Relaxed structures from a DFT study of C on P's site at the antiphase boundary on (110) in GaP (F-43m); after sliding sideways from the ideal structure

They can include metastable forms, forms that only their symmetry keeps from distorting, and reference structures, such as a clean host or a free molecule. Many lattices were held, and may come from another functional. Learned potentials proposed many of the starting structures, and made any amorphous part.

A periodic cell with the fault and a point defect at one site (1 C, 108 Ga and 107 P atoms, charge -1), relaxed in r2SCAN:
216
Lattice="0 10.9329 0 -11.5961 0 0 0 0 34.8195" pbc="T T T"
P -7.731 4.31 0.946
P -3.866 4.311 0.946
P -0.001 4.31 0.946
P -7.732 9.778 0.946
P -3.866 9.777 0.945
P -0.001 9.778 0.946
Ga -9.664 2.942 0.966
Ga -5.799 2.942 0.965
Ga -1.934 2.942 0.964
Ga -9.664 8.409 0.964
Ga -5.799 8.409 0.965
Ga -1.933 8.409 0.964
Ga -7.732 0.209 2.876
Ga -3.866 0.208 2.876
Ga 0 0.21 2.876
P -9.664 1.579 2.916
P -5.798 1.578 2.912
P -1.934 1.579 2.912
Ga -7.732 5.675 2.875
Ga -3.866 5.676 2.875
Ga 0 5.676 2.875
P -9.664 7.046 2.912
P -5.799 7.045 2.912
P -1.933 7.046 2.912
P -7.731 4.321 4.799
P -3.866 4.322 4.799
P 0 4.322 4.799
P -7.732 9.789 4.802
P -3.866 9.787 4.8
P 0 9.791 4.801
Ga -9.664 2.959 4.864
Ga -5.798 2.96 4.857
Ga -1.933 2.961 4.857
Ga -9.664 8.427 4.857
Ga -5.8 8.426 4.858
Ga -1.932 8.427 4.858
Ga -7.731 0.091 6.824
Ga -3.866 0.09 6.82
Ga 0 0.091 6.824
P -9.664 1.512 6.79
P -5.797 1.511 6.776
P -1.934 1.512 6.776
Ga -7.731 5.552 6.821
Ga -3.866 5.556 6.821
Ga 0 5.553 6.821
P -9.664 6.975 6.774
P -5.8 6.976 6.777
P -1.932 6.976 6.777
P -9.664 2.591 8.725
P -5.796 2.592 8.706
P -1.935 2.592 8.706
Ga -11.595 4.011 8.673
Ga -7.733 4.011 8.673
Ga -3.865 4.017 8.674
P -9.664 8.061 8.7
P -5.799 8.062 8.704
P -1.932 8.062 8.704
Ga -11.595 9.482 8.673
Ga -7.732 9.482 8.673
Ga -3.866 9.479 8.67
Ga -5.796 1.138 10.637
Ga -1.934 1.138 10.637
Ga -9.664 6.613 10.631
Ga -5.806 6.616 10.64
Ga -1.924 6.616 10.639
Ga -9.664 1.147 10.68
P -11.594 5.249 10.678
P -7.732 5.25 10.678
P -3.865 5.259 10.682
P -11.594 10.715 10.683
P -7.732 10.716 10.683
P -3.865 10.702 10.685
P -9.663 2.512 12.627
P -5.804 2.523 12.561
P -1.927 2.523 12.561
Ga -11.579 3.89 12.608
Ga -7.747 3.89 12.608
Ga -3.865 3.88 12.598
P -9.663 7.995 12.562
P -5.82 7.988 12.582
P -1.909 7.987 12.582
Ga -3.865 9.332 12.615
Ga -11.577 9.385 12.631
Ga -7.748 9.385 12.631
Ga -5.807 1.145 14.516
Ga -1.924 1.146 14.516
P -3.865 5.25 14.513
Ga -9.663 6.6 14.495
Ga -5.826 6.579 14.517
Ga -1.904 6.578 14.516
P -3.865 10.721 14.512
P -11.553 10.774 14.539
P -7.775 10.775 14.539
P -11.567 5.203 14.555
P -7.759 5.203 14.556
Ga -9.664 1.338 14.766
C -9.663 2.52 16.427
P -5.85 2.537 16.426
P -1.881 2.537 16.427
Ga -11.334 3.693 16.426
Ga -7.993 3.692 16.426
Ga -3.865 3.864 16.426
P -9.663 7.987 16.426
P -5.806 7.981 16.426
P -1.924 7.98 16.426
Ga -3.865 9.337 16.425
Ga -7.731 9.365 16.426
Ga 0 9.364 16.426
Ga -9.664 1.336 18.087
Ga -5.806 1.145 18.336
Ga -1.924 1.145 18.337
P -11.567 5.202 18.297
P -7.76 5.202 18.297
P -3.866 5.249 18.34
Ga -5.827 6.578 18.335
Ga -1.904 6.578 18.335
P -3.865 10.72 18.339
P -11.552 10.774 18.314
P -7.774 10.774 18.314
Ga -9.663 6.6 18.357
P -9.663 2.511 20.226
Ga -11.579 3.889 20.245
Ga -7.747 3.889 20.244
Ga -3.865 9.331 20.237
Ga -11.577 9.384 20.222
Ga -7.748 9.384 20.222
P -5.804 2.522 20.292
P -1.927 2.523 20.292
Ga -3.866 3.879 20.254
P -9.663 7.994 20.291
P -5.82 7.986 20.27
P -1.909 7.986 20.27
Ga -9.664 1.147 22.173
Ga -5.796 1.137 22.215
Ga -1.934 1.137 22.215
P -11.594 5.248 22.175
P -7.732 5.249 22.174
P -3.865 5.258 22.171
Ga -9.663 6.612 22.222
Ga -5.806 6.615 22.213
Ga -1.925 6.615 22.213
P -11.595 10.714 22.171
P -7.733 10.715 22.17
P -3.865 10.7 22.167
P -9.663 2.591 24.128
P -5.796 2.592 24.146
P -1.935 2.592 24.147
P -5.799 8.061 24.148
P -1.932 8.061 24.149
Ga -11.595 4.01 24.18
Ga -7.732 4.01 24.18
Ga -3.865 4.017 24.179
P -9.664 8.06 24.153
Ga -11.595 9.48 24.181
Ga -7.733 9.481 24.18
Ga -3.865 9.479 24.183
Ga -7.731 0.091 26.029
Ga -3.865 0.089 26.032
Ga 0 0.091 26.029
Ga -7.731 5.552 26.032
Ga -3.866 5.556 26.032
Ga 0 5.552 26.032
P -9.664 1.512 26.063
P -5.797 1.511 26.076
P -1.934 1.511 26.077
P -9.664 6.974 26.079
P -5.8 6.975 26.075
P -1.932 6.976 26.076
Ga -9.664 2.959 27.989
Ga -5.798 2.959 27.996
Ga -1.933 2.961 27.996
Ga -9.664 8.427 27.996
Ga -5.799 8.426 27.994
Ga -1.932 8.427 27.994
P -7.731 4.321 28.054
P -3.866 4.323 28.054
P 0 4.322 28.054
P -7.731 9.789 28.051
P -3.866 9.787 28.053
P 0 9.79 28.052
P -9.664 1.579 29.937
P -5.798 1.579 29.941
P -1.934 1.579 29.941
P -9.664 7.046 29.941
P -5.799 7.046 29.94
P -1.933 7.046 29.94
Ga -7.732 0.209 29.976
Ga -3.866 0.209 29.977
Ga 0 0.21 29.977
Ga -7.732 5.676 29.978
Ga -3.866 5.677 29.978
Ga 0 5.676 29.978
Ga -9.664 2.942 31.887
Ga -5.799 2.943 31.888
Ga -1.934 2.942 31.888
P -7.732 4.311 31.907
P -3.866 4.311 31.907
P -0.001 4.31 31.907
Ga -9.664 8.409 31.889
Ga -5.799 8.409 31.888
Ga -1.933 8.409 31.888
P -7.732 9.778 31.907
P -3.866 9.777 31.907
P 0 9.777 31.907
Ga -7.731 0.209 33.837
Ga -3.866 0.209 33.836
Ga -0.001 0.208 33.836
P -9.664 1.579 33.836
P -5.799 1.579 33.836
P -1.933 1.579 33.836
Ga -7.731 5.675 33.837
Ga -3.866 5.676 33.837
Ga 0 5.674 33.836
P -9.664 7.045 33.836
P -5.799 7.046 33.836
P -1.933 7.045 33.836
